Relaxed structures: R-3m Ba3Nb2O8(01-15) on C2/m Ga2O3(100)

1 cell of Ba3Nb2O8(01-15) on 4 of Ga2O3(100), with [2-1-10] along [010]; the film is strained by +3.5% and +1.2% in the plane and −2.1% along its normal. The learned potential PET-MAD placed the film on the substrate, for up to three pairs of terminations. DFT then relaxed up to 6 Å on each side of the interface, with the rest of the substrate held and the rest of the film rigid, and the same atoms of each slab alone.

The interface (18 Ba, 64 Ga, 12 Nb and 144 O atoms), relaxed in r2SCAN+rVV10:
238
Lattice="-6.0793 0 0 -3.0397 -11.6139 0 0 0 56" pbc="T T F"
O -7.601 -10.395 7.026
O -4.562 -10.395 7.026
O -7.599 -7.092 7.044
O -4.56 -7.092 7.044
O -4.562 -4.588 7.026
O -1.522 -4.588 7.026
O -4.56 -1.285 7.044
O -1.52 -1.285 7.044
Ga -6.081 -5.837 7.303
Ga -3.042 -5.837 7.303
Ga -6.081 -0.03 7.303
Ga -3.042 -0.03 7.303
Ga -7.6 -8.748 7.904
Ga -4.56 -8.748 7.904
Ga -4.56 -2.941 7.904
Ga -1.52 -2.941 7.904
O -6.08 -8.76 8.966
O -3.04 -8.76 8.966
O -6.08 -2.953 8.966
O -3.04 -2.953 8.966
O -6.079 -5.814 9.194
O -3.04 -5.814 9.194
O -6.079 -0.007 9.194
O -3.04 -0.007 9.194
Ga -7.599 -5.845 10.208
Ga -4.559 -5.845 10.208
Ga -4.559 -0.038 10.208
Ga -1.52 -0.038 10.208
Ga -6.081 -8.656 10.914
Ga -3.042 -8.656 10.914
Ga -6.081 -2.849 10.914
Ga -3.042 -2.849 10.914
O -7.601 -7.461 11.049
O -4.561 -7.461 11.049
O -4.561 -1.654 11.049
O -1.522 -1.654 11.049
O -7.6 -10.041 11.119
O -4.561 -10.041 11.119
O -4.561 -4.234 11.119
O -1.521 -4.234 11.119
O -6.079 -8.865 12.938
O -3.04 -8.865 12.938
O -6.079 -3.058 12.938
O -3.04 -3.058 12.938
O -6.079 -11.473 13.026
O -3.04 -11.473 13.026
O -6.079 -5.666 13.026
O -3.04 -5.666 13.026
Ga -7.599 -10.261 13.106
Ga -4.559 -10.261 13.106
Ga -4.559 -4.454 13.106
Ga -1.52 -4.454 13.106
Ga -6.079 -7.273 13.913
Ga -3.04 -7.273 13.913
Ga -6.079 -1.466 13.913
Ga -3.04 -1.466 13.913
O -7.599 -10.129 15.036
O -4.559 -10.129 15.036
O -7.599 -7.315 14.952
O -4.559 -7.315 14.952
O -4.559 -4.322 15.036
O -1.52 -4.322 15.036
O -4.559 -1.508 14.952
O -1.52 -1.508 14.952
Ga -6.079 -10.171 16.075
Ga -3.04 -10.171 16.075
Ga -6.079 -4.365 16.075
Ga -3.04 -4.365 16.075
Ga -7.599 -7.183 16.883
Ga -4.559 -7.183 16.883
Ga -4.559 -1.377 16.883
Ga -1.52 -1.377 16.883
O -6.079 -5.971 16.962
O -3.04 -5.971 16.962
O -6.079 -0.164 16.962
O -3.04 -0.164 16.962
O -6.079 -8.579 17.05
O -3.04 -8.579 17.05
O -6.079 -2.772 17.05
O -3.04 -2.772 17.05
O -7.599 -7.408 18.879
O -4.559 -7.408 18.879
O -4.559 -1.601 18.879
O -1.52 -1.601 18.879
O -7.599 -10.015 18.967
O -4.559 -10.015 18.967
Ga -6.079 -8.803 19.047
Ga -3.04 -8.803 19.047
O -4.559 -4.208 18.967
O -1.52 -4.208 18.967
Ga -6.079 -2.996 19.047
Ga -3.04 -2.996 19.047
Ga -7.599 -5.815 19.855
Ga -4.559 -5.815 19.855
Ga -4.559 -0.008 19.855
Ga -1.52 -0.008 19.855
O -6.079 -5.858 20.894
O -3.04 -5.858 20.894
O -6.079 -0.051 20.894
O -3.04 -0.051 20.894
O -6.079 -8.671 20.977
O -3.04 -8.671 20.977
O -6.079 -2.864 20.977
O -3.04 -2.864 20.977
Ga -7.599 -8.714 22.016
Ga -4.559 -8.714 22.016
Ga -4.559 -2.907 22.016
Ga -1.52 -2.907 22.016
Ga -6.079 -11.533 22.824
Ga -3.04 -11.533 22.824
Ga -6.079 -5.726 22.824
Ga -3.04 -5.726 22.824
O -7.599 -10.321 22.904
O -4.559 -10.321 22.904
O -4.559 -4.514 22.904
O -1.52 -4.514 22.904
O -7.599 -7.122 22.992
O -4.559 -7.122 22.992
O -4.559 -1.315 22.992
O -1.52 -1.315 22.992
O -3.032 -5.954 24.819
O -6.074 -5.943 24.816
O -6.073 -0.137 24.812
O -3.061 -0.138 24.818
O -6.104 -8.561 24.854
O -3.038 -8.547 24.897
O -6.066 -2.747 24.925
O -3.028 -2.736 24.93
Ga -4.577 -7.354 24.963
Ga -7.597 -7.332 24.974
Ga -4.557 -1.541 24.996
Ga -1.506 -1.541 24.994
Ga -3.032 -10.157 25.759
Ga -6.157 -10.148 25.751
Ga -6.045 -4.356 25.818
Ga -3.007 -4.358 25.787
O -4.598 -10.171 26.718
O -4.513 -4.409 26.822
O -1.497 -4.419 26.815
O -7.632 -10.165 26.876
O -7.569 -7.286 26.909
O -4.6 -7.257 26.879
O -4.574 -1.354 26.935
O -1.498 -1.359 26.916
Ga -3.055 -7.253 27.85
Ga -3.033 -1.396 27.92
Ga -6.072 -7.236 27.983
Ga -6.08 -1.45 28.006
Ga -4.603 -10.171 28.561
O -6.04 -3.12 28.736
O -2.978 -5.698 28.845
Ga -4.486 -4.332 28.771
Ga -1.473 -4.348 28.766
O -2.98 -3.002 28.837
Ga -7.67 -10.113 28.858
O -3.171 -8.817 28.87
O -6.069 -11.438 28.968
O -3.159 -11.444 28.976
O -6.062 -8.855 28.953
O -6.029 -5.682 28.96
O -7.884 -10.069 30.782
O -4.287 -4.394 30.758
O -1.477 -4.321 30.785
O -5.461 -1.714 31.029
Ba -2.791 -6.634 31.394
Ba -2.817 -2.157 31.506
Nb -5.91 -4.673 31.618
Nb -5.631 -0.011 31.613
Ba -5.682 -9.168 31.733
O -5.938 -6.489 31.991
O -4.326 -11.442 32.293
O -4.445 -0.145 33.023
O -5.843 -3.94 33.286
O -3.85 -8.336 33.477
O -2.709 -5.361 33.576
O -6.943 -8.719 33.931
O -2.61 -2.346 34.236
Nb -2.546 -8.836 34.712
Ba -5.573 -6.4 34.801
Ba -5.61 -1.848 34.836
Ba -5.587 -11.143 34.859
Nb -2.604 -4.098 34.899
O -2.855 -10.563 35.321
O -4.125 -4.382 35.943
O -7.19 -4.409 35.954
O -2.613 -7.716 36.167
O -5.657 -9.386 36.714
O -4.12 -1.094 36.936
O -1.105 -1.093 36.931
O -5.638 -6.47 37.56
Ba -2.61 -5.949 38.047
Nb -2.611 -1.421 37.967
Ba -8.689 -10.632 38.056
Nb -5.651 -8.231 38.146
Ba -5.651 -3.702 38.065
O -2.61 -3.182 38.553
O -4.15 -8.572 39.186
O -7.164 -8.545 39.175
O -2.613 -0.265 39.398
O -5.657 -1.935 39.946
O -7.16 -5.257 40.167
O -4.144 -5.256 40.163
O -8.678 -10.633 40.792
Nb -5.651 -5.584 41.199
Ba -5.649 -10.112 41.279
Ba -2.611 -7.865 41.297
Ba -2.609 -3.182 41.288
Nb -5.651 -0.78 41.377
O -5.65 -7.345 41.784
O -4.15 -1.121 42.417
O -1.085 -1.094 42.406
O -5.652 -4.428 42.63
O -2.617 -6.098 43.177
O -7.184 -9.419 43.394
O -4.12 -9.42 43.399
O -2.331 -3.252 44.044
Nb -2.62 -9.695 44.453
Ba -5.662 -7.404 44.534
Ba -5.704 -2.659 44.491
Ba -2.651 -0.363 44.54
Nb -2.638 -4.988 44.639
O -8.732 -11.426 45.168
O -4.334 -5.095 45.409
O -2.692 -8.348 45.705
O -7.355 -5.499 45.809
O -5.781 -9.924 46.09
O -3.861 -2.065 46.364
O -0.868 -2.287 47.201
O -5.386 -7.259 47.502
Ba -5.585 -4.64 47.577
Nb -5.537 -9.126 47.742
Nb -2.672 -2.518 47.737
Ba -2.544 -7.275 47.919
Ba -5.339 -0.006 47.907
O -2.982 -4.299 48.262
O -3.948 -9.63 48.505
O -7.107 -9.362 48.665
O -3.221 -1.308 48.96

The strained slab of R-3m Ba3Nb2O8(01-15) alone (18 Ba, 12 Nb and 48 O atoms), relaxed in r2SCAN+rVV10:
78
Lattice="-6.0793 0 0 -3.0397 -11.6139 0 0 0 32" pbc="T T F"
O -6.235 -0.844 6.705
O -7.095 -4.419 6.99
O -3.948 -4.144 7.191
O -2.983 -9.485 7.428
Ba -2.552 -6.512 7.762
Ba -2.281 -2.158 7.785
Nb -8.747 -11.261 7.946
Nb -5.543 -4.66 7.933
Ba -5.59 -9.154 8.098
O -5.387 -6.523 8.178
O -6.948 -11.503 8.493
O -0.82 -0.117 9.307
O -5.828 -3.866 9.583
O -7.345 -8.293 9.872
O -2.713 -5.436 9.981
O -4.324 -8.677 10.254
O -2.661 -2.354 10.518
Nb -2.636 -8.785 11.037
Ba -5.653 -6.376 11.146
Ba -5.677 -1.806 11.14
Ba -5.705 -11.121 11.189
Nb -2.62 -4.086 11.227
O -8.424 -10.524 11.624
O -7.19 -4.373 12.286
O -4.125 -4.346 12.275
O -2.613 -7.68 12.498
O -5.657 -9.35 13.046
O -4.12 -1.058 13.267
O -1.105 -1.057 13.262
O -5.638 -6.434 13.892
Nb -2.611 -1.385 14.298
Ba -8.689 -10.597 14.388
Ba -2.61 -5.913 14.379
Ba -5.651 -3.666 14.397
Nb -5.651 -8.195 14.477
O -2.61 -3.146 14.884
O -7.164 -8.509 15.506
O -4.15 -8.536 15.517
O -2.613 -0.23 15.73
O -5.657 -1.899 16.277
O -7.16 -5.221 16.498
O -4.144 -5.22 16.494
O -8.678 -10.597 17.123
Nb -5.651 -5.548 17.53
Ba -5.649 -10.076 17.61
Ba -2.611 -7.829 17.628
Ba -2.609 -3.146 17.619
Nb -5.651 -0.744 17.709
O -5.65 -7.309 18.115
O -4.15 -1.085 18.749
O -1.085 -1.058 18.738
O -5.652 -4.393 18.961
O -2.617 -6.062 19.509
O -7.184 -9.383 19.726
O -4.12 -9.384 19.73
O -2.331 -3.216 20.376
Nb -2.62 -9.659 20.785
Ba -5.704 -2.623 20.822
Ba -5.662 -7.369 20.865
Ba -2.651 -0.328 20.872
Nb -2.638 -4.952 20.97
O -8.732 -11.39 21.5
O -4.334 -5.059 21.741
O -2.692 -8.312 22.037
O -7.355 -5.463 22.14
O -5.781 -9.888 22.421
O -3.861 -2.029 22.696
O -0.868 -2.251 23.533
O -5.386 -7.223 23.833
Ba -5.585 -4.604 23.909
Nb -5.537 -9.09 24.074
Nb -2.672 -2.482 24.068
Ba -8.378 -11.584 24.239
Ba -2.544 -7.239 24.25
O -2.981 -4.263 24.593
O -3.948 -9.594 24.837
O -7.107 -9.326 24.996
O -3.221 -1.272 25.291
